Relaxed structures: Hg0.6875Cd0.3125Te/Hg0.1875Zn0.25Cd0.5625Te on CdTe(001)

Each layer is strained to the substrate's lattice, and an alloy is one quasirandom cell.

Bulk Hg0.1875Zn0.25Cd0.5625Te, strained in its (001) plane (9 Cd, 3 Hg, 16 Te and 4 Zn atoms), relaxed in r2SCAN+rVV10:
32
Lattice="9.232 0 0 0 9.232 0 0 0 12.533" pbc="T T T"
Cd 4.686 4.638 0.8
Cd 9.158 4.645 0.817
Zn 4.691 9.207 0.81
Hg 9.165 9.206 0.828
Te 2.423 9.226 2.226
Te 2.308 4.61 2.314
Te 6.821 0.002 2.44
Te 6.918 4.612 2.528
Cd 2.321 2.275 3.898
Zn 6.9 2.284 3.897
Hg 2.322 6.95 3.886
Zn 6.901 6.947 3.872
Te 9.118 6.927 5.348
Te 4.726 2.307 5.421
Te 9.114 2.302 5.381
Te 4.729 6.923 5.391
Cd 4.673 4.632 7.032
Cd 9.166 4.633 7.019
Cd 4.673 9.215 7.022
Hg 9.165 9.213 7.008
Te 2.31 4.619 8.584
Te 2.308 9.228 8.559
Te 6.913 4.733 8.746
Te 6.916 9.128 8.721
Cd 2.345 2.292 10.202
Cd 6.905 2.301 10.209
Cd 2.337 6.94 10.217
Zn 6.902 6.95 10.236
Te 9.126 6.921 11.686
Te 0.003 2.316 11.773
Te 4.731 7.028 11.785
Te 4.633 2.2 11.871

A superlattice of the two layers (18 Cd, 23 Hg, 48 Te and 7 Zn atoms), relaxed in r2SCAN:
96
Lattice="9.232 0 0 0 9.232 0 0 0 38.4247" pbc="T T T"
Hg 9.199 4.609 0.742
Cd 4.645 0.007 0.817
Hg 9.198 0.006 0.789
Hg 4.643 4.608 0.8
Te 2.298 0.002 2.394
Te 2.29 4.612 2.373
Te 6.925 0.003 2.477
Te 6.938 4.61 2.456
Hg 2.3 2.312 4.048
Hg 2.3 6.918 4.042
Hg 6.926 2.312 4.1
Hg 6.925 6.918 4.091
Te 0.013 2.309 5.718
Te 4.598 2.311 5.713
Te 0.011 6.923 5.711
Te 4.599 6.917 5.707
Hg 0.008 4.617 7.354
Cd 4.611 4.614 7.352
Hg 0.007 9.231 7.354
Hg 4.609 9.229 7.353
Te 6.926 -0.001 8.998
Te 2.314 4.621 8.996
Te 6.92 4.617 8.989
Te 2.307 9.227 9.005
Hg 2.307 2.312 10.636
Cd 6.93 2.314 10.63
Cd 2.306 6.918 10.64
Cd 6.929 6.919 10.634
Te 0.001 2.322 12.278
Te 4.623 2.31 12.266
Te 0.003 6.911 12.275
Te 4.616 6.924 12.261
Hg 0.009 0 13.903
Hg 4.614 4.617 13.915
Cd 4.609 9.23 13.893
Hg 0.011 4.617 13.954
Te 2.319 0.002 15.544
Te 6.916 0.001 15.511
Te 2.334 4.615 15.597
Te 6.909 4.616 15.567
Hg 2.351 2.286 17.225
Hg 6.896 2.285 17.179
Hg 2.352 6.947 17.216
Hg 6.896 6.947 17.175
Te 9.217 2.311 18.784
Te 9.219 6.921 18.788
Te 4.649 2.183 18.899
Te 4.648 7.037 18.902
Hg 9.165 -0.001 20.417
Cd 4.678 4.61 20.387
Cd 9.166 4.615 20.408
Zn 4.682 9.223 20.427
Te 2.418 0.02 21.839
Te 2.309 4.589 21.922
Te 6.822 0.007 22.037
Te 6.918 4.608 22.116
Cd 2.321 2.278 23.534
Zn 6.9 2.289 23.511
Hg 2.32 6.95 23.471
Zn 6.9 6.944 23.475
Te 4.734 2.308 25.044
Te 9.108 2.304 25.003
Te 4.725 6.923 24.992
Te 9.118 6.927 24.951
Cd 9.163 4.639 26.637
Cd 4.672 9.209 26.64
Hg 9.157 9.207 26.626
Cd 4.672 4.638 26.651
Te 2.308 4.618 28.206
Te 2.305 9.228 28.18
Te 6.914 9.128 28.346
Te 6.912 4.737 28.367
Cd 2.344 2.29 29.831
Cd 6.91 2.304 29.837
Cd 2.335 6.94 29.842
Zn 6.902 6.95 29.864
Te 9.123 6.919 31.316
Te 0.003 2.32 31.412
Te 4.731 7.026 31.41
Te 4.636 2.204 31.502
Cd 4.686 4.642 32.974
Cd 9.152 4.65 32.996
Zn 4.693 9.204 32.97
Hg 9.156 9.202 32.996
Te 2.425 9.215 34.382
Te 2.309 4.63 34.487
Te 6.813 9.225 34.617
Te 6.913 4.621 34.717
Cd 2.324 2.274 36.036
Zn 6.895 2.283 36.071
Zn 6.895 6.948 36.082
Hg 2.323 6.962 36.081
Te 9.13 2.282 37.522
Te 4.709 2.293 37.582
Te 4.722 6.935 37.611
Te 9.12 6.947 37.55
